Relaxed structures: Pbcn Mo2C(010) on I4/mmm Ba4Sb2O(101)

4 cells of Mo2C(010) on 2 of Ba4Sb2O(101), with [001] along [010]; the film is strained by +0.8% and +0.5% in the plane and −0.6% along its normal. The learned potential PET-MAD placed the film on the substrate, for up to three pairs of terminations. DFT then relaxed up to 6 Å on each side of the interface, with the rest of the substrate held and the rest of the film rigid, and the same atoms of each slab alone.

The interface (40 Ba, 32 C, 64 Mo, 10 O and 20 Sb atoms), relaxed in r2SCAN+rVV10:
166
Lattice="5.2513 0 0 0 18.9721 0 0 0 50.4" pbc="T T F"
Ba 2.62 7.097 7.068
Ba 5.246 16.583 7.068
O 5.246 7.791 7.308
O 2.62 17.277 7.308
Ba 2.62 0.591 8.238
Ba 5.245 10.077 8.238
Sb 2.629 4.114 8.964
Sb 0.004 13.6 8.964
Ba 0.001 6.334 9.495
Ba 2.626 15.82 9.495
Sb 2.62 8.915 10.238
Sb 5.245 18.401 10.238
Ba 0.002 2.838 11.251
Ba 2.627 12.324 11.251
O 0 5.814 12.091
Ba 2.626 5.814 12.091
Ba 0 15.3 12.091
O 2.626 15.3 12.091
Ba 0 8.801 12.952
Ba 2.626 18.287 12.952
Sb 2.626 2.677 13.92
Sb 0 12.163 13.92
Ba 0 5.087 14.614
Ba 2.626 14.573 14.614
Sb 2.626 7.497 15.309
Sb 0 16.984 15.309
Ba 0 1.374 16.277
Ba 2.626 10.86 16.277
O 0 4.361 17.137
Ba 2.626 4.361 17.137
Ba 0 13.846 17.137
O 2.626 13.846 17.137
Ba 0 7.347 17.998
Ba 2.626 16.833 17.998
Sb 2.626 1.223 18.966
Sb 0 10.71 18.966
Ba 0 3.634 19.66
Ba 2.626 13.12 19.66
Sb 2.626 6.044 20.355
Sb 0 15.53 20.355
Ba 2.626 9.406 21.323
Ba 0 18.892 21.323
O 0 2.907 22.184
Ba 2.626 2.907 22.184
Ba 0 12.393 22.184
O 2.626 12.393 22.184
Ba 0 5.894 23.044
Ba 2.626 15.38 23.044
Sb 0 9.256 24.012
Sb 2.626 18.742 24.012
Ba 0 2.18 24.707
Ba 2.626 11.666 24.707
Sb 2.626 4.59 25.401
Sb 0 14.077 25.401
Ba 2.767 7.964 26.24
Ba 5.137 17.416 26.28
O 5.049 1.786 27.28
O 2.802 11.204 27.314
Ba 2.436 1.419 27.35
Ba 0.157 10.937 27.387
Ba 0.017 4.326 27.793
Ba 2.68 13.779 27.919
Sb 2.418 17.263 28.731
Sb 0.374 7.808 28.786
Ba 3.031 9.941 30.077
Ba 4.556 0.809 30.182
Ba 3.122 6.124 30.332
Ba 5.03 15.874 30.511
Sb 1.679 3.135 30.646
Sb 0.789 12.442 30.697
C 3.885 0.648 32.835
C 3.801 10.222 32.763
C 3.779 14.885 32.803
C 3.85 5.423 32.856
Mo 2.308 1.919 33.027
Mo 0.188 4.187 32.965
Mo 0.154 8.953 33.037
Mo 2.181 11.448 33.045
Mo 0.129 13.632 33.075
Mo 2.198 16.151 33.113
Mo 2.235 6.71 33.226
Mo 0.208 18.347 33.21
C 1.25 0.731 34.322
Mo 4.774 1.974 34.287
Mo 2.945 4.141 34.309
C 1.184 5.337 34.303
Mo 4.761 6.696 34.288
Mo 2.94 8.948 34.273
C 1.193 10.176 34.284
Mo 4.696 11.423 34.31
Mo 2.895 13.642 34.314
C 1.16 14.894 34.319
Mo 4.692 16.14 34.313
Mo 2.932 18.402 34.315
C 3.824 7.809 35.837
Mo 2.099 1.808 35.931
C 3.847 3.045 35.859
Mo 0.327 4.296 35.92
Mo 2.079 6.545 35.892
Mo 0.325 9.05 35.891
Mo 2.063 11.289 35.91
C 3.809 12.539 35.862
Mo 0.303 13.785 35.94
Mo 2.068 16.025 35.908
C 3.82 17.276 35.865
Mo 0.318 18.547 35.916
Mo 4.726 1.839 37.343
Mo 2.942 4.263 37.336
Mo 4.716 6.595 37.335
C 1.198 7.8 37.333
Mo 2.938 8.997 37.337
Mo 4.709 11.325 37.336
C 1.195 12.53 37.348
Mo 2.927 13.744 37.348
C 1.195 17.28 37.339
C 1.203 3.056 37.35
Mo 4.71 16.079 37.355
Mo 2.931 18.483 37.35
C 3.823 0.681 38.877
Mo 2.1 1.894 38.886
Mo 0.295 4.214 38.882
C 3.823 5.424 38.877
Mo 2.1 6.637 38.886
Mo 0.295 8.957 38.882
C 3.823 10.168 38.877
Mo 2.1 11.38 38.886
Mo 0.295 13.7 38.882
C 3.823 14.911 38.877
Mo 2.1 16.123 38.886
Mo 0.295 18.443 38.882
C 1.198 0.679 40.328
Mo 4.708 1.9 40.338
Mo 2.94 4.205 40.336
C 1.198 5.422 40.328
Mo 4.708 6.643 40.338
Mo 2.94 8.948 40.336
C 1.198 10.165 40.328
Mo 4.708 11.386 40.338
Mo 2.94 13.691 40.336
C 1.198 14.908 40.328
Mo 4.708 16.129 40.338
Mo 2.94 18.434 40.336
Mo 2.108 1.778 41.904
C 3.829 3.053 41.925
Mo 0.298 4.325 41.905
Mo 2.108 6.521 41.904
C 3.829 7.796 41.925
Mo 0.298 9.068 41.905
Mo 2.108 11.264 41.904
C 3.829 12.539 41.925
Mo 0.298 13.811 41.905
Mo 2.108 16.007 41.904
C 3.829 17.282 41.925
Mo 0.298 18.554 41.905
Mo 4.902 1.799 43.104
Mo 2.76 4.307 43.106
Mo 4.902 6.542 43.104
Mo 2.76 9.05 43.106
Mo 4.902 11.285 43.104
Mo 2.76 13.793 43.106
Mo 4.902 16.028 43.104
Mo 2.76 18.536 43.106
C 1.204 3.054 43.427
C 1.204 7.797 43.427
C 1.204 12.54 43.427
C 1.204 17.283 43.427

The strained slab of Pbcn Mo2C(010) alone (32 C and 64 Mo atoms), relaxed in r2SCAN+rVV10:
96
Lattice="5.2513 0 0 0 18.9721 0 0 0 24" pbc="T T F"
C 3.835 0.663 6.708
C 3.835 5.406 6.708
C 3.835 10.149 6.708
C 3.835 14.892 6.708
Mo 2.279 1.93 7.006
Mo 0.14 4.138 7.007
Mo 2.279 6.673 7.006
Mo 0.14 8.881 7.007
Mo 2.28 11.417 7.006
Mo 0.14 13.624 7.007
Mo 2.28 16.16 7.006
Mo 0.14 18.367 7.007
C 1.209 0.663 8.174
Mo 4.745 1.939 8.186
Mo 2.925 4.129 8.185
C 1.21 5.406 8.174
Mo 4.745 6.682 8.186
Mo 2.925 8.872 8.185
C 1.21 10.149 8.174
Mo 4.745 11.425 8.186
Mo 2.925 13.615 8.185
C 1.21 14.892 8.174
Mo 4.745 16.168 8.186
Mo 2.925 18.358 8.185
C 3.835 3.034 9.749
C 3.835 7.778 9.749
C 3.835 12.521 9.749
C 3.835 17.264 9.749
Mo 2.078 1.784 9.791
Mo 0.34 4.286 9.791
Mo 2.078 6.527 9.791
Mo 0.341 9.029 9.791
Mo 2.078 11.27 9.791
Mo 0.341 13.772 9.791
Mo 2.078 16.013 9.791
Mo 0.341 18.515 9.791
Mo 4.725 1.831 11.236
C 1.21 3.034 11.229
Mo 2.946 4.239 11.236
Mo 4.725 6.574 11.236
C 1.21 7.777 11.229
Mo 2.946 8.982 11.236
Mo 4.725 11.317 11.236
C 1.21 12.52 11.229
Mo 2.946 13.725 11.236
Mo 4.725 16.06 11.236
C 1.21 17.263 11.229
Mo 2.946 18.468 11.236
C 3.835 0.663 12.765
Mo 2.112 1.876 12.774
Mo 0.307 4.196 12.77
C 3.835 5.406 12.765
Mo 2.112 6.619 12.774
Mo 0.307 8.939 12.77
C 3.835 10.149 12.765
Mo 2.112 11.362 12.774
Mo 0.307 13.682 12.77
C 3.835 14.893 12.765
Mo 2.112 16.105 12.774
Mo 0.307 18.425 12.77
C 1.209 0.661 14.216
Mo 4.72 1.882 14.226
Mo 2.952 4.187 14.224
C 1.209 5.404 14.216
Mo 4.72 6.625 14.226
Mo 2.952 8.93 14.224
C 1.209 10.147 14.216
Mo 4.72 11.368 14.226
Mo 2.952 13.673 14.224
C 1.209 14.89 14.216
Mo 4.72 16.111 14.226
Mo 2.952 18.416 14.224
Mo 2.12 1.76 15.792
C 3.841 3.035 15.813
Mo 0.31 4.307 15.793
Mo 2.12 6.503 15.792
C 3.841 7.778 15.813
Mo 0.31 9.05 15.793
Mo 2.12 11.246 15.792
C 3.841 12.521 15.813
Mo 0.31 13.793 15.793
Mo 2.12 15.989 15.792
C 3.841 17.264 15.813
Mo 0.31 18.536 15.793
Mo 4.914 1.781 16.992
Mo 2.772 4.289 16.994
Mo 4.914 6.524 16.992
Mo 2.772 9.032 16.994
Mo 4.914 11.267 16.992
Mo 2.772 13.775 16.994
Mo 4.914 16.01 16.992
Mo 2.772 18.518 16.994
C 1.215 3.036 17.315
C 1.215 7.779 17.315
C 1.215 12.522 17.315
C 1.215 17.265 17.315

The interface (40 Ba, 32 C, 64 Mo, 10 O and 20 Sb atoms), relaxed in r2SCAN+rVV10:
166
Lattice="5.2513 0 0 0 18.9721 0 0 0 50.4" pbc="T T F"
Ba 2.62 7.097 7.176
Ba 5.246 16.583 7.176
O 5.246 7.791 7.417
O 2.62 17.277 7.417
Ba 2.62 0.591 8.346
Ba 5.245 10.077 8.346
Sb 2.629 4.114 9.073
Sb 0.004 13.6 9.073
Ba 0.001 6.334 9.604
Ba 2.626 15.82 9.604
Sb 2.62 8.915 10.346
Sb 5.245 18.401 10.346
Ba 0.002 2.838 11.359
Ba 2.627 12.324 11.359
O 0 5.814 12.2
Ba 2.626 5.814 12.2
Ba 0 15.3 12.2
O 2.626 15.3 12.2
Ba 0 8.801 13.06
Ba 2.626 18.287 13.06
Sb 2.626 2.677 14.028
Sb 0 12.163 14.028
Ba 0 5.087 14.723
Ba 2.626 14.573 14.723
Sb 2.626 7.497 15.417
Sb 0 16.984 15.417
Ba 0 1.374 16.386
Ba 2.626 10.86 16.386
O 0 4.361 17.246
Ba 2.626 4.361 17.246
Ba 0 13.846 17.246
O 2.626 13.846 17.246
Ba 0 7.347 18.106
Ba 2.626 16.833 18.106
Sb 2.626 1.223 19.075
Sb 0 10.71 19.075
Ba 0 3.634 19.769
Ba 2.626 13.12 19.769
Sb 2.626 6.044 20.463
Sb 0 15.53 20.463
Ba 2.626 9.406 21.432
Ba 0 18.892 21.432
O 0 2.907 22.292
Ba 2.626 2.907 22.292
Ba 0 12.393 22.292
O 2.626 12.393 22.292
Ba 0 5.894 23.152
Ba 2.626 15.38 23.152
Sb 0 9.256 24.121
Sb 2.626 18.742 24.121
Ba 0 2.18 24.815
Ba 2.626 11.666 24.815
Sb 2.626 4.59 25.509
Sb 0 14.077 25.509
Ba 2.779 7.917 26.211
Ba 5.188 17.645 26.579
O 5.107 1.168 27.196
Ba 0.069 10.973 27.42
O 2.7 11.385 27.487
Ba 2.482 1.407 27.551
Ba 0.003 4.594 27.725
Ba 2.55 13.688 28.222
Sb 0.313 7.844 28.45
Sb 2.139 17.69 29.94
Ba 3.032 9.591 30.133
Sb 2.002 3.571 30.259
Ba 4.695 1.19 30.573
Ba 4.818 15.633 30.746
Ba 4.375 5.952 30.914
Sb 0.382 11.895 31.034
C 4.429 8.403 32.606
C 4.575 17.863 32.617
C 4.566 3.601 32.693
C 4.555 13.199 32.68
Mo 2.776 2.688 32.834
Mo 1.107 4.555 32.84
Mo 0.902 9.498 32.826
Mo 2.826 12.142 32.752
Mo 2.772 16.922 32.759
Mo 1.137 18.752 32.792
Mo 1.123 14.092 32.924
Mo 2.65 7.535 33.025
C 1.924 1.245 34.127
Mo 3.682 0.068 34.248
C 1.839 5.984 34.196
Mo 3.598 9.632 34.243
C 1.898 10.818 34.161
C 1.955 15.549 34.161
Mo 0.202 2.471 34.29
Mo 3.617 4.787 34.307
Mo 0.099 7.238 34.268
Mo 0.197 12.001 34.319
Mo 3.685 14.344 34.289
Mo 0.201 16.73 34.279
Mo 1.036 0.062 35.696
Mo 2.796 2.459 35.733
Mo 2.787 7.217 35.73
Mo 0.984 9.561 35.687
Mo 2.812 11.999 35.705
Mo 1.043 14.326 35.734
Mo 2.809 16.723 35.719
C 4.545 1.265 35.753
Mo 0.997 4.822 35.751
C 4.509 6.023 35.761
C 4.526 10.771 35.754
C 4.552 15.529 35.766
Mo 3.644 0.106 37.243
Mo 0.174 2.454 37.239
Mo 0.169 7.213 37.238
Mo 3.623 9.599 37.248
Mo 0.187 11.948 37.247
Mo 3.643 14.347 37.247
C 1.908 3.643 37.269
Mo 3.631 4.843 37.254
C 1.896 8.409 37.25
C 1.918 13.143 37.264
Mo 0.193 16.692 37.253
C 1.914 17.89 37.267
Mo 1.006 0.124 38.733
Mo 2.816 2.447 38.735
C 4.536 3.658 38.739
Mo 1.006 4.867 38.733
Mo 2.816 7.19 38.735
C 4.536 8.401 38.739
Mo 1.006 9.61 38.733
Mo 2.816 11.933 38.735
C 4.536 13.144 38.739
Mo 1.006 14.353 38.733
Mo 2.816 16.676 38.735
C 4.536 17.887 38.739
C 1.908 1.286 40.239
C 1.908 6.029 40.239
C 1.908 10.772 40.239
C 1.908 15.515 40.239
Mo 3.629 0.084 40.267
Mo 0.186 2.488 40.267
Mo 3.629 4.827 40.267
Mo 0.186 7.231 40.267
Mo 3.629 9.569 40.267
Mo 0.186 11.974 40.267
Mo 3.629 14.313 40.267
Mo 0.186 16.717 40.267
Mo 1.003 0.073 41.71
Mo 2.816 2.496 41.712
Mo 1.003 4.816 41.71
Mo 2.816 7.239 41.712
Mo 1.003 9.559 41.71
Mo 2.816 11.982 41.712
Mo 1.003 14.302 41.71
Mo 2.816 16.726 41.712
C 4.533 1.283 41.783
C 4.533 6.026 41.783
C 4.533 10.769 41.783
C 4.533 15.512 41.783
Mo 0.181 2.685 43.07
Mo 3.638 4.624 43.072
Mo 0.181 7.428 43.07
Mo 3.638 9.367 43.072
Mo 0.181 12.171 43.07
Mo 3.638 14.111 43.072
Mo 0.181 16.914 43.07
Mo 3.638 18.854 43.072
C 1.908 3.657 43.289
C 1.908 8.4 43.289
C 1.908 13.143 43.289
C 1.908 17.886 43.289

The strained slab of Pbcn Mo2C(010) alone (32 C and 64 Mo atoms), relaxed in r2SCAN+rVV10:
96
Lattice="5.2513 0 0 0 18.9721 0 0 0 24" pbc="T T F"
C 4.529 3.656 6.667
C 4.529 8.399 6.667
C 4.529 13.142 6.667
C 4.529 17.885 6.667
Mo 2.777 2.74 6.847
Mo 1.031 4.57 6.847
Mo 2.777 7.484 6.847
Mo 1.031 9.313 6.847
Mo 2.777 12.226 6.847
Mo 1.031 14.056 6.847
Mo 2.777 16.97 6.847
Mo 1.031 18.799 6.847
C 1.904 1.284 8.133
C 1.904 6.027 8.133
C 1.904 10.77 8.133
C 1.904 15.513 8.133
Mo 3.608 0.053 8.302
Mo 0.201 2.516 8.301
Mo 3.608 4.796 8.302
Mo 0.201 7.259 8.301
Mo 3.608 9.539 8.302
Mo 0.201 12.002 8.301
Mo 3.608 14.282 8.302
Mo 0.201 16.745 8.301
Mo 1.001 0.074 9.704
C 4.53 1.284 9.743
Mo 2.807 2.494 9.704
Mo 1.001 4.817 9.703
C 4.53 6.027 9.743
Mo 2.807 7.237 9.704
Mo 1.001 9.56 9.703
C 4.53 10.77 9.743
Mo 2.807 11.98 9.704
Mo 1.001 14.303 9.703
C 4.53 15.513 9.743
Mo 2.808 16.723 9.704
Mo 3.629 0.111 11.247
Mo 0.178 2.458 11.247
Mo 3.629 4.854 11.247
Mo 0.178 7.201 11.247
Mo 3.629 9.597 11.247
Mo 0.178 11.944 11.247
Mo 3.629 14.34 11.247
Mo 0.178 16.687 11.247
C 1.904 3.655 11.254
C 1.904 8.398 11.254
C 1.904 13.141 11.254
C 1.904 17.884 11.254
Mo 0.999 0.123 12.731
Mo 2.81 2.446 12.732
C 4.529 3.657 12.736
Mo 0.999 4.866 12.731
Mo 2.81 7.189 12.732
C 4.529 8.4 12.736
Mo 0.999 9.609 12.731
Mo 2.81 11.932 12.732
C 4.529 13.143 12.736
Mo 0.999 14.352 12.731
Mo 2.81 16.675 12.732
C 4.529 17.886 12.736
C 1.902 1.285 14.237
C 1.902 6.028 14.237
C 1.902 10.771 14.237
C 1.902 15.514 14.237
Mo 3.622 0.083 14.264
Mo 0.18 2.487 14.265
Mo 3.622 4.825 14.264
Mo 0.18 7.23 14.265
Mo 3.622 9.569 14.264
Mo 0.18 11.973 14.265
Mo 3.622 14.312 14.264
Mo 0.18 16.716 14.265
Mo 0.996 0.072 15.708
Mo 2.809 2.495 15.71
Mo 0.996 4.815 15.708
Mo 2.809 7.238 15.71
Mo 0.996 9.558 15.708
Mo 2.809 11.982 15.71
Mo 0.996 14.301 15.708
Mo 2.809 16.724 15.71
C 4.526 1.282 15.78
C 4.526 6.025 15.78
C 4.526 10.768 15.78
C 4.526 15.511 15.78
Mo 0.174 2.684 17.068
Mo 3.631 4.623 17.069
Mo 0.174 7.427 17.068
Mo 3.631 9.366 17.069
Mo 0.174 12.17 17.068
Mo 3.631 14.11 17.069
Mo 0.174 16.913 17.068
Mo 3.631 18.852 17.069
C 1.902 3.656 17.287
C 1.902 8.399 17.287
C 1.902 13.142 17.287
C 1.902 17.885 17.287

The interface (40 Ba, 32 C, 64 Mo, 10 O and 20 Sb atoms), relaxed in r2SCAN+rVV10:
166
Lattice="5.2513 0 0 0 18.9721 0 0 0 50.4" pbc="T T F"
Ba 2.621 0.869 7.312
Ba 5.246 10.355 7.312
Sb 2.624 3.951 8.228
Sb 5.249 13.438 8.228
Ba 5.248 6.231 8.345
Ba 2.622 15.717 8.345
Sb 2.619 8.864 9.036
Sb 5.244 18.35 9.036
Ba 5.248 2.645 10.338
Ba 2.622 12.131 10.338
O 5.248 6.107 10.948
O 2.623 15.593 10.948
Ba 2.623 5.836 11.06
Ba 5.249 15.322 11.06
Ba 5.25 8.694 11.817
Ba 2.624 18.18 11.817
Sb 2.626 2.677 12.87
Sb 0 12.163 12.87
Ba 0 5.087 13.564
Ba 2.626 14.573 13.564
Sb 2.626 7.497 14.258
Sb 0 16.984 14.258
Ba 0 1.374 15.226
Ba 2.626 10.86 15.226
O 0 4.361 16.087
Ba 2.626 4.361 16.087
Ba 0 13.846 16.087
O 2.626 13.846 16.087
Ba 0 7.347 16.947
Ba 2.626 16.833 16.947
Sb 2.626 1.223 17.916
Sb 0 10.71 17.916
Ba 0 3.634 18.61
Ba 2.626 13.12 18.61
Sb 2.626 6.044 19.304
Sb 0 15.53 19.304
Ba 2.626 9.406 20.273
Ba 0 18.892 20.273
O 0 2.907 21.133
Ba 2.626 2.907 21.133
Ba 0 12.393 21.133
O 2.626 12.393 21.133
Ba 0 5.894 21.993
Ba 2.626 15.38 21.993
Sb 0 9.256 22.962
Sb 2.626 18.742 22.962
Ba 0 2.18 23.656
Ba 2.626 11.666 23.656
Sb 2.626 4.59 24.35
Sb 0 14.077 24.35
Ba 2.626 7.953 25.319
Ba 0 17.439 25.319
O 0 1.454 26.179
Ba 2.626 1.454 26.179
Ba 0 10.939 26.179
O 2.626 10.939 26.179
Ba 2.626 13.835 26.825
Ba 5.193 4.374 26.884
Sb 5.213 7.691 27.549
Sb 2.667 17.163 27.659
Ba 0.11 0.884 28.73
Sb 2.618 2.919 29.367
Ba 2.498 10.579 29.487
Ba 0.092 16.014 29.839
Ba 2.333 6.068 29.867
Sb 0.075 12.678 30.507
Ba 4.787 8.371 30.651
Ba 2.924 18.791 30.67
O 2.087 8.477 30.795
O 0.474 18.269 31.17
C 3.335 16.01 32.418
C 3.665 1.726 32.466
C 3.611 6.546 32.471
C 3.347 11.282 32.459
Mo 2.047 2.981 32.591
Mo 2.016 7.841 32.717
Mo 1.796 12.497 32.72
Mo 5.24 0.51 32.787
Mo 5.173 5.32 32.786
Mo 4.997 10.168 32.805
Mo 4.941 14.718 32.766
Mo 1.704 17.172 32.785
Mo 2.643 5.291 33.934
Mo 2.658 0.601 34.039
C 0.943 1.867 33.966
Mo 4.455 3.044 33.953
C 0.94 6.591 33.993
Mo 4.439 7.837 34.027
Mo 4.292 12.531 34.035
Mo 2.477 14.733 33.973
C 0.747 15.978 34.031
Mo 4.259 17.214 34.029
Mo 2.542 10.049 34.062
C 0.826 11.334 34.05
C 3.518 4.175 35.506
Mo 5.239 0.688 35.59
Mo 1.775 2.947 35.585
Mo 0.009 5.426 35.575
Mo 1.755 7.673 35.624
C 3.498 8.913 35.575
Mo 5.229 10.161 35.629
Mo 1.707 12.419 35.644
C 3.417 13.675 35.559
Mo 5.168 14.883 35.627
Mo 1.708 17.147 35.6
C 3.473 18.397 35.557
Mo 2.587 0.643 37.036
Mo 4.379 2.974 37.04
C 0.869 4.176 37.027
Mo 2.617 5.376 37.022
Mo 4.376 7.71 37.048
Mo 2.587 10.127 37.047
Mo 4.337 12.458 37.045
Mo 2.554 14.879 37.047
Mo 4.36 17.204 37.041
C 0.852 18.404 37.034
C 0.856 8.912 37.05
C 0.83 13.661 37.056
Mo 5.198 0.592 38.578
C 3.475 1.803 38.574
Mo 1.752 3.016 38.583
Mo 5.198 5.335 38.578
C 3.475 6.546 38.574
Mo 1.752 7.759 38.583
Mo 5.198 10.078 38.578
C 3.475 11.289 38.574
Mo 1.752 12.502 38.583
Mo 5.198 14.821 38.578
C 3.475 16.032 38.574
Mo 1.752 17.245 38.583
Mo 2.592 0.584 40.032
C 0.849 1.8 40.025
Mo 4.36 3.022 40.034
Mo 2.592 5.327 40.032
C 0.849 6.543 40.025
Mo 4.36 7.765 40.034
Mo 2.592 10.07 40.032
C 0.849 11.286 40.025
Mo 4.36 12.508 40.034
Mo 2.592 14.813 40.032
C 0.849 16.029 40.025
Mo 4.36 17.251 40.034
Mo 5.201 0.703 41.602
Mo 1.76 2.9 41.601
C 3.481 4.174 41.621
Mo 5.201 5.446 41.602
Mo 1.76 7.643 41.601
C 3.481 8.917 41.621
Mo 5.201 10.19 41.602
Mo 1.76 12.386 41.601
C 3.481 13.66 41.621
Mo 5.201 14.932 41.602
Mo 1.76 17.129 41.601
C 3.481 18.403 41.621
Mo 2.411 0.685 42.803
Mo 4.553 2.921 42.801
Mo 2.411 5.429 42.803
Mo 4.553 7.664 42.801
Mo 2.411 10.172 42.803
Mo 4.553 12.407 42.801
Mo 2.411 14.915 42.803
Mo 4.553 17.15 42.801
C 0.855 4.176 43.123
C 0.855 8.919 43.123
C 0.855 13.662 43.123
C 0.855 18.405 43.123
